Relaxed surfaces of SiGaAs (Pmn21)

Miller indices refer to the conventional cell with roughly a = 3.9 Å, b = 11.9 Å, c = 5.6 Å. A slab's termination, or an adsorbate's site, needn't be the most stable one. Unless it was free, the lattice is the bulk crystal's, which may come from another functional.

A (010) slab (4 As, 4 Ga and 4 Si atoms), relaxed in r2SCAN with the first 4 atoms held:
12
Lattice="3.9484 0 0 0 5.585 0 0 0 23.8192" pbc="T T F"
Si 0 1.504 10.821
Si 1.974 2.841 10.824
Ga 0 0.03 12.734
As 1.974 4.15 12.817
As 0 1.194 6.786
Ga 1.974 2.483 7.437
Si 0 0.087 8.917
Si 1.974 4.333 8.971
As 0 1.347 14.811
Ga 1.974 2.774 14.896
Ga 0 5.139 16.407
As 1.974 3.942 17.074

A (010) slab (4 As, 4 Ga and 4 Si atoms), relaxed in r2SCAN:
12
Lattice="3.9484 0 0 0 5.585 0 0 0 23.8114" pbc="T T F"
As 1.974 4.014 6.718
Ga 0 5.213 7.399
As 0 1.461 9.007
Ga 1.974 2.949 8.978
Si 1.974 4.379 10.945
Si 0 0.137 11.005
Si 1.974 2.93 12.806
Si 0 1.586 12.867
Ga 0 0.156 14.834
As 1.974 4.253 14.805
Ga 1.974 2.421 16.413
As 0 1.222 17.094
